Relaxed crystal structures

Sb2OTe2 (P4/nmm), relaxed in HSE06+D3:
{"group": "P4/nmm", "origin": 2, "cell": {"a": 4.056, "c": 14.935}, "sites": [["Sb", "2c", 0.25, 0.25, 0.0755], ["Sb", "2c", 0.25, 0.25, 0.6376], ["O", "2a", 0.75, 0.25, 0], ["Te", "2c", 0.25, 0.25, 0.4004], ["Te", "2c", 0.25, 0.25, 0.8204]]}
